Relaxed structures: ZnPS3 on SnS2

In the stack, the two sheets are strained by up to about 3% to share a cell.

The stack (P14S80Sn19Zn14), relaxed in r2SCAN+rVV10:
127
Lattice="15.8289 0 0 -7.9145 13.7082 0 0 0 23.5782" pbc="T T F"
S 4.163 0.485 6.991
S 10.419 1.206 6.992
S 0.831 1.922 6.995
S 7.082 2.647 6.993
S 13.329 3.366 6.993
S 3.748 4.085 6.994
S 9.998 4.81 6.994
S 0.416 5.526 6.991
S 6.665 6.253 6.996
S -2.919 6.973 6.992
S 3.333 7.693 6.991
S 9.576 8.419 6.994
S -0.002 9.135 6.987
S 6.249 9.86 6.993
S -3.337 10.584 6.988
S 2.919 11.305 6.988
S -6.668 12.029 6.994
S -0.416 12.749 6.987
S 5.834 13.469 6.994
Sn -0.001 0.001 8.473
Sn 6.249 0.723 8.463
Sn 12.5 1.443 8.469
Sn 2.913 2.165 8.47
Sn 9.165 2.887 8.468
Sn -0.418 3.607 8.47
Sn 5.832 4.329 8.471
Sn 12.079 5.051 8.47
Sn 2.498 5.768 8.468
Sn 8.747 6.493 8.471
Sn -0.836 7.212 8.462
Sn 5.413 7.934 8.471
Sn -4.171 8.66 8.465
Sn 2.083 9.377 8.459
Sn 8.33 10.104 8.471
Sn -1.251 10.824 8.456
Sn 4.999 11.542 8.466
Sn -4.583 12.268 8.464
Sn 1.669 12.988 8.461
S 2.087 0.247 9.948
S 8.341 0.961 9.938
S 5.006 2.409 9.944
S 11.25 3.125 9.946
S 1.66 3.847 9.949
S 7.918 4.57 9.945
S -1.675 5.291 9.945
S 4.577 6.008 9.947
S 10.824 6.739 9.946
S 1.238 7.449 9.935
S 7.495 8.175 9.947
S -2.092 8.906 9.93
S 4.163 9.611 9.94
S -5.417 10.352 9.943
S 0.836 11.057 9.927
S 7.082 11.782 9.949
S -2.495 12.514 9.934
S 3.756 13.218 9.941
S 14.579 1.683 9.951
S 10.849 0.15 13.395
S 7.442 0.836 13.389
S 4.101 1.476 13.388
S 0.689 2.097 13.374
S 13.105 2.799 13.375
S 9.757 3.446 13.382
S 6.334 4.056 13.377
S 2.936 4.76 13.381
S -0.405 5.403 13.377
S 11.999 6.012 13.382
S 8.583 6.714 13.377
S 5.24 7.366 13.377
S 1.827 7.981 13.402
S -1.581 8.665 13.408
S -4.931 9.303 13.387
S 7.471 9.936 13.379
S 4.057 10.644 13.383
S 0.71 11.28 13.409
S -2.707 11.88 13.393
S -6.119 12.582 13.383
S 6.366 13.238 13.38
P 0.312 0.168 13.878
P 5.96 2.126 13.882
P 11.62 4.084 13.878
P 1.449 6.044 13.883
P 7.098 8.003 13.876
P -3.077 9.952 13.891
P 2.572 11.924 13.891
Zn 12.743 0.819 14.977
Zn 9.35 1.471 14.979
Zn 2.566 2.776 14.976
Zn -0.825 3.43 14.975
Zn 8.221 4.735 14.975
Zn 4.827 5.389 14.975
Zn -1.958 6.693 14.981
Zn 10.483 7.347 14.976
Zn 3.694 8.649 14.981
Zn 0.303 9.305 14.985
Zn 9.348 10.611 14.977
Zn 5.959 11.264 14.976
Zn -0.827 12.569 14.985
Zn -4.217 13.222 14.979
P 0.313 0.167 16.067
P 5.964 2.126 16.07
P 11.62 4.083 16.067
P 1.446 6.041 16.071
P 7.098 8 16.066
P -3.08 9.955 16.076
P 2.575 11.919 16.076
S 5.594 0.196 16.572
S 2.169 0.807 16.573
S 14.657 1.454 16.567
S 11.249 2.154 16.569
S 7.822 2.766 16.572
S 4.479 3.412 16.57
S 1.073 4.111 16.566
S -2.351 4.724 16.572
S 10.135 5.37 16.568
S 6.726 6.071 16.566
S 3.303 6.681 16.577
S -0.041 7.324 16.572
S -3.451 8.026 16.575
S 8.954 8.641 16.572
S 5.612 9.286 16.566
S 2.205 9.988 16.573
S -1.225 10.6 16.58
S -4.567 11.243 16.569
S 7.855 11.947 16.569
S 4.433 12.56 16.575
S 1.089 13.204 16.576
